Relaxed structures: PbO on PtTeS

In the stack, the two sheets are strained by up to about 3% to share a cell.

The stack (O24Pb24Pt15S15Te15), relaxed in r2SCAN+rVV10:
93
Lattice="11.2071 0 0 -5.6036 16.493 0 0 0 22.278" pbc="T T F"
Te -0.028 2.173 6.997
Te 3.76 2.172 6.994
Te 7.474 2.195 7.024
Te 1.864 5.487 6.991
Te 5.612 5.48 7.012
Te 9.334 5.482 7.018
Te 0.003 8.787 7
Te 3.735 8.793 6.997
Te 7.469 8.776 7.019
Te -1.847 12.07 7.004
Te 1.869 12.109 6.998
Te 5.58 12.073 7.003
Te -3.742 15.363 6.996
Te 0.025 15.377 7.002
Te 3.718 15.387 7.006
Pt 1.867 3.294 8.4
Pt 0.001 6.604 8.44
Pt 3.735 6.605 8.428
Pt 1.868 9.917 8.428
Pt -3.737 13.18 8.425
Pt -1.863 16.483 8.425
Pt 5.599 16.488 8.438
Pt 7.472 0.008 8.465
Pt 5.605 3.302 8.461
Pt 9.338 3.302 8.466
Pt 7.471 6.598 8.464
Pt -1.864 9.893 8.451
Pt 5.599 9.896 8.453
Pt 0.005 13.2 8.454
Pt 3.731 13.206 8.454
S 1.876 1.091 9.603
S 0.029 4.408 9.632
S 3.706 4.409 9.618
S 1.872 7.735 9.615
S 3.73 11.026 9.648
S -1.89 14.283 9.635
S 5.625 14.29 9.643
S 5.585 1.11 9.662
S 9.352 1.117 9.673
S 7.47 4.417 9.683
S -1.865 7.707 9.667
S 5.595 7.709 9.659
S -3.732 10.987 9.651
S 0.001 11.017 9.651
S 1.867 14.328 9.669
Pb 7.321 1.545 12.84
Pb 7.32 7.04 12.837
Pb -1.1 9.785 12.834
Pb 4.522 9.778 12.838
Pb 1.712 12.529 12.827
Pb -3.894 12.557 12.833
Pb -1.076 15.303 12.845
Pb 4.499 15.296 12.838
Pb 1.704 1.562 12.883
Pb -1.117 4.291 12.86
Pb 4.539 4.29 12.873
Pb 1.706 7.021 12.872
O 0.305 0.17 14.072
O 3.112 0.175 14.073
O 5.924 0.176 14.075
O 8.711 0.171 14.072
O 0.297 2.929 14.089
O 3.121 2.926 14.088
O 5.925 2.912 14.084
O 8.708 2.914 14.082
O 0.298 5.659 14.082
O 3.12 5.661 14.082
O 5.923 5.674 14.083
O 8.711 5.671 14.081
O -2.495 8.417 14.067
O 0.308 8.415 14.064
O 3.11 8.412 14.064
O 5.92 8.414 14.068
O -2.494 11.171 14.053
O 0.307 11.162 14.055
O 3.116 11.159 14.053
O 5.915 11.169 14.052
O -2.484 13.924 14.06
O 0.315 13.911 14.053
O 3.107 13.909 14.053
O 5.905 13.923 14.061
Pb 4.521 1.539 15.291
Pb 10.108 1.539 15.291
Pb 1.709 4.295 15.295
Pb 7.318 4.294 15.295
Pb -1.097 7.048 15.286
Pb 4.519 7.048 15.286
Pb 1.71 9.795 15.271
Pb 7.315 9.796 15.273
Pb -1.09 12.539 15.268
Pb 4.511 12.538 15.268
Pb -3.894 15.283 15.278
Pb 1.713 15.281 15.277
